Relaxed structures: I41/amd Sn(101) on Pnma PtSi(011)

6 cells of Sn(101) on 3 of PtSi(011), with [1-1-1] along [11-1]; the film is strained by +0.9% and −0.6% in the plane and +0.1% along its normal. The learned potential PET-MAD placed the film on the substrate, for up to three pairs of terminations. DFT then relaxed up to 6 Å on each side of the interface, with the rest of the substrate held and the rest of the film rigid, and the same atoms of each slab alone.

The interface (Pt48Si48Sn60), relaxed in r2SCAN+rVV10:
156
Lattice="5.6106 6.9418 0 -11.2212 6.9418 0 0 0 38.4" pbc="T T F"
Si -0.97 3.049 6.998
Si -7.446 6.523 7.003
Si -1.835 6.523 7.003
Si 3.776 6.523 7.003
Si -6.581 9.991 6.998
Si -0.97 9.991 6.998
Pt -5.614 5.12 7.815
Pt -0.003 5.12 7.815
Pt -8.42 8.592 7.811
Pt -2.809 8.592 7.811
Pt 2.801 8.592 7.811
Pt -5.614 12.062 7.815
Pt -0.045 1.035 8.049
Pt -2.765 4.506 8.045
Pt 2.845 4.506 8.045
Pt -5.656 7.977 8.049
Pt -0.045 7.977 8.049
Pt -2.765 11.448 8.045
Si -4.596 3.086 8.776
Si 1.015 3.086 8.776
Si -9.436 6.558 8.78
Si -3.825 6.558 8.78
Si 1.786 6.558 8.78
Si -4.596 10.027 8.776
Si -1.773 1.318 9.927
Si -6.643 4.788 9.93
Si -1.032 4.788 9.93
Si -7.383 8.26 9.927
Si -1.773 8.26 9.927
Si -6.643 11.73 9.93
Pt -2.805 3.368 10.797
Pt -5.612 6.839 10.8
Pt -0.002 6.839 10.8
Pt -8.416 10.31 10.797
Pt -2.805 10.31 10.797
Pt -5.612 13.781 10.8
Pt 0.022 2.785 11.062
Pt -8.439 6.256 11.059
Pt -2.829 6.256 11.059
Pt 2.782 6.256 11.059
Pt -5.589 9.727 11.062
Pt 0.022 9.727 11.062
Si -4.616 4.842 11.935
Si 0.995 4.842 11.935
Si -9.411 8.313 11.935
Si -3.8 8.313 11.935
Si 1.81 8.313 11.935
Si -4.616 11.784 11.935
Si -1.778 3.137 12.996
Si -6.622 6.597 12.997
Si -1.009 6.605 12.998
Si 4.632 6.603 13.006
Si -7.396 10.068 12.994
Si -1.798 10.076 13.001
Pt 2.85 5.191 13.84
Pt -0.008 1.714 13.882
Pt -2.775 5.196 13.883
Pt -5.625 8.658 13.858
Pt -0.022 8.663 13.872
Pt -2.785 12.13 13.868
Pt -5.596 4.598 14.128
Pt 0.029 4.614 14.1
Pt -8.423 8.074 14.116
Pt -2.809 8.082 14.139
Pt 2.81 8.084 14.088
Pt -5.582 11.545 14.154
Si -3.812 3.191 14.986
Si 1.804 3.193 15.01
Si -4.568 6.661 14.989
Si 1.04 6.662 14.961
Si -3.822 10.128 15.029
Si -10.184 6.661 15.057
Si -0.963 1.439 16.149
Si -7.433 4.943 16.129
Si 3.864 4.906 16.089
Si -6.646 8.391 16.111
Si -0.998 8.386 16.137
Si -1.795 4.91 16.16
Pt 0.074 3.501 16.799
Pt 2.785 6.962 16.763
Pt -5.587 3.533 16.891
Pt -8.466 6.995 16.895
Pt -2.811 7.013 16.921
Pt -5.562 10.442 16.924
Pt -2.774 2.849 17.137
Pt 0.032 6.329 17.106
Pt -5.614 6.36 17.108
Pt -8.387 9.869 17.214
Pt -2.785 9.88 17.199
Pt -5.621 13.322 17.277
Si -3.763 4.954 17.97
Si -4.659 8.418 17.98
Si 1.004 8.427 17.957
Si 0.997 1.565 18.051
Si 1.936 5.029 18.073
Si -3.798 11.95 18.109
Sn -0.902 10.86 19.518
Sn 4.07 6.133 19.619
Sn -6.907 9.981 19.587
Sn -2.293 2.034 19.846
Sn -0.089 5.271 19.858
Sn -2.739 7.969 19.85
Sn -6.093 7.082 20.004
Sn -9.03 6.617 20.428
Sn -3.027 4.873 20.52
Sn 0.198 8.143 20.503
Sn 0.618 2.436 20.557
Sn -4.071 10.542 20.759
Sn -8.277 9.816 22.488
Sn -5.752 13.254 22.474
Sn -4.667 7.506 22.652
Sn -1.761 11.011 22.706
Sn 2.041 8.633 22.769
Sn -0.723 5.242 22.916
Sn -0.694 2.251 23.308
Sn -4.476 4.548 23.279
Sn 2.171 5.672 23.313
Sn -8.311 6.902 23.413
Sn -1.771 8.037 23.354
Sn -5.473 10.348 23.405
Sn 1.46 2.61 25.426
Sn -2.28 4.924 25.426
Sn 4.266 6.081 25.426
Sn -6.02 7.238 25.426
Sn 0.525 8.395 25.426
Sn -3.215 10.709 25.426
Sn -2.188 1.965 26.125
Sn -5.928 4.279 26.125
Sn 0.617 5.436 26.125
Sn -9.669 6.593 26.125
Sn -3.123 7.75 26.125
Sn -6.863 10.064 26.125
Sn -0.038 2.335 28.32
Sn -3.779 4.649 28.32
Sn 2.767 5.806 28.32
Sn -7.519 6.963 28.32
Sn -0.973 8.12 28.32
Sn -4.714 10.434 28.32
Sn -0.849 5.169 28.868
Sn -4.59 7.482 28.868
Sn 1.956 8.639 28.868
Sn -8.33 9.796 28.868
Sn -1.784 10.953 28.868
Sn -5.525 13.267 28.868
Sn -1.516 2.074 31.015
Sn -5.256 4.388 31.015
Sn 1.29 5.545 31.015
Sn -8.996 6.702 31.015
Sn -2.451 7.859 31.015
Sn -6.191 10.172 31.015
Sn 1.363 2.585 31.493
Sn -2.378 4.899 31.493
Sn 4.168 6.056 31.493
Sn -6.118 7.213 31.493
Sn 0.428 8.37 31.493
Sn -3.313 10.684 31.493

The strained slab of I41/amd Sn(101) alone (Sn60), relaxed in r2SCAN+rVV10:
60
Lattice="5.6106 6.9418 0 -11.2212 6.9418 0 0 0 25.6" pbc="T T F"
Sn -2.059 1.973 7.221
Sn -5.814 4.28 7.213
Sn 0.745 5.444 7.221
Sn -9.543 6.601 7.221
Sn -3.006 7.75 7.215
Sn -6.735 10.072 7.223
Sn 0.804 2.497 7.494
Sn -2.95 4.804 7.499
Sn 3.608 5.967 7.494
Sn -6.678 7.123 7.49
Sn -0.143 8.276 7.5
Sn -3.869 10.594 7.488
Sn -0.95 5.147 9.714
Sn -4.692 7.46 9.716
Sn 1.856 8.618 9.715
Sn -8.43 9.775 9.718
Sn -1.886 10.931 9.716
Sn -5.625 13.246 9.717
Sn -5.418 10.316 10.249
Sn -0.744 2.217 10.253
Sn -4.487 4.53 10.254
Sn 2.061 5.688 10.252
Sn -8.225 6.844 10.25
Sn -1.682 8.001 10.254
Sn 1.379 2.571 12.447
Sn -2.361 4.885 12.447
Sn 4.184 6.042 12.447
Sn -6.102 7.198 12.447
Sn 0.444 8.355 12.447
Sn -3.297 10.669 12.447
Sn -2.269 1.926 13.146
Sn -6.01 4.24 13.146
Sn 0.536 5.397 13.146
Sn -9.75 6.554 13.146
Sn -3.204 7.711 13.146
Sn -6.945 10.024 13.146
Sn -0.12 2.296 15.341
Sn -3.86 4.61 15.341
Sn 2.686 5.767 15.341
Sn -7.6 6.923 15.341
Sn -1.055 8.081 15.341
Sn -4.795 10.394 15.341
Sn -0.931 5.129 15.889
Sn -4.671 7.443 15.889
Sn 1.875 8.6 15.889
Sn -8.411 9.757 15.889
Sn -1.866 10.914 15.889
Sn -5.606 13.228 15.889
Sn -1.597 2.034 18.036
Sn -5.338 4.348 18.036
Sn 1.208 5.505 18.036
Sn -9.078 6.662 18.036
Sn -2.532 7.819 18.036
Sn -6.273 10.133 18.036
Sn 1.281 2.546 18.514
Sn -2.459 4.859 18.514
Sn 4.087 6.016 18.514
Sn -6.2 7.173 18.514
Sn 0.346 8.33 18.514
Sn -3.394 10.644 18.514
